Relaxed structures: In0.25Ga0.75As/In0.375Al0.5Ga0.125As on In0.25Al0.75As(001)

Each layer is strained to the substrate's lattice, and an alloy is one quasirandom cell.

Bulk In0.375Al0.5Ga0.125As, strained in its (001) plane (8 Al, 16 As, 2 Ga and 6 In atoms), relaxed in r2SCAN+rVV10:
32
Lattice="8.1614 0 0 0 8.1614 0 0 0 11.7325" pbc="T T T"
Al 4.115 0.001 0.688
In 8.116 0 0.682
Al 4.111 4.081 0.683
Al 8.126 4.079 0.679
As 2.037 4.081 1.971
As 6.116 4.085 2.147
As 2.142 8.16 2.083
As 6.006 8.159 2.258
In 2.072 2.077 3.615
Ga 6.084 2.073 3.614
In 2.074 6.084 3.62
Al 6.086 6.091 3.621
As 8.065 2.041 5.042
As 8.065 6.122 5.045
As 4.174 2.146 5.156
As 4.179 6.011 5.159
In 4.111 0.001 6.649
Al 4.113 4.078 6.649
In 8.132 0.002 6.651
In 8.132 4.08 6.652
As 2.147 4.084 8.131
As 2.042 -0.001 8.243
As 6.011 4.081 8.177
As 6.122 8.16 8.291
Ga 2.078 2.073 9.583
Al 6.095 2.071 9.581
Al 2.075 6.091 9.586
Al 6.093 6.089 9.586
As 8.151 2.147 10.916
As 8.152 6.01 10.914
As 4.103 2.042 11.025
As 4.098 6.121 11.024

A superlattice of the two layers (12 Al, 48 As, 20 Ga and 16 In atoms), relaxed in r2SCAN:
96
Lattice="8.1614 0 0 0 8.1614 0 0 0 34.8553" pbc="T T T"
Ga 4.175 0.003 0.683
In 8.087 0.001 0.656
Ga 4.154 4.077 0.708
Ga 8.076 4.075 0.664
As 2.024 4.075 1.939
As 2.139 0.002 2.007
As 6.126 4.071 2.201
As 6.043 0.009 2.27
In 2.051 2.057 3.577
Ga 6.108 2.054 3.649
In 2.051 6.101 3.568
Ga 6.108 6.107 3.606
As 4.155 2.048 5.12
As 8.085 2.037 5.102
As 4.175 6.107 5.081
As 8.065 6.12 5.062
Ga 4.123 4.095 6.47
Ga 8.114 4.097 6.468
Ga 4.124 8.14 6.474
Ga 8.116 8.141 6.47
As 2.049 4.165 7.778
As 2.038 8.068 7.797
As 6.107 4.079 7.903
As 6.123 8.16 7.922
In 2.057 2.047 9.293
Ga 6.108 2.051 9.299
Ga 2.056 6.104 9.272
Ga 6.111 6.108 9.291
As 8.156 6.036 10.641
As 8.059 2.127 10.736
As 4.094 6.127 10.708
As 4.186 2.026 10.8
Ga 4.119 4.098 12.124
Ga 8.109 4.106 12.151
Ga 4.136 8.136 12.169
In 8.119 8.136 12.181
As 2.049 4.085 13.436
As 6.093 4.107 13.607
As 2.147 8.158 13.563
As 6.026 8.142 13.733
Ga 6.079 2.078 15.044
In 2.078 2.082 15.093
In 2.08 6.081 15.104
Ga 6.078 6.088 15.084
As 8.038 2.132 16.498
As 8.045 6.03 16.517
As 4.205 2.061 16.619
As 4.199 6.106 16.641
Al 4.162 0.009 17.989
In 8.071 0.005 18.014
Al 4.152 4.077 18.014
Al 8.072 4.075 17.974
As 2.024 4.079 19.223
As 2.149 0.005 19.339
As 6.119 4.087 19.503
As 5.995 0.003 19.615
In 2.071 2.08 20.887
In 2.074 6.084 20.884
Ga 6.084 2.077 20.953
Al 6.087 6.093 20.956
As 8.081 2.044 22.346
As 8.082 6.123 22.343
As 4.155 2.15 22.46
As 4.161 6.01 22.458
In 4.1 0.001 23.944
In 8.14 0.003 23.947
Al 4.104 4.081 23.949
In 8.14 4.083 23.952
As 2.148 4.087 25.431
As 2.04 0 25.541
As 6.01 4.083 25.467
As 6.121 -0.001 25.576
Ga 2.077 2.073 26.873
Al 6.094 2.07 26.868
Al 2.074 6.094 26.877
Al 6.092 6.092 26.874
As 8.152 2.153 28.2
As 8.153 6.006 28.196
As 4.099 2.036 28.309
As 4.094 6.13 28.307
Al 4.106 0.002 29.715
Al 4.099 4.082 29.677
Al 8.133 4.081 29.699
In 8.126 8.161 29.681
As 2.05 4.084 30.991
As 6.096 4.086 31.127
As 2.129 8.159 31.113
As 6.025 0 31.251
In 2.08 2.083 32.644
Ga 6.085 2.083 32.589
Al 6.089 6.086 32.592
In 2.084 6.08 32.654
As 8.042 2.138 34.035
As 8.04 6.018 34.041
As 4.207 2.057 34.16
As 4.218 6.105 34.168
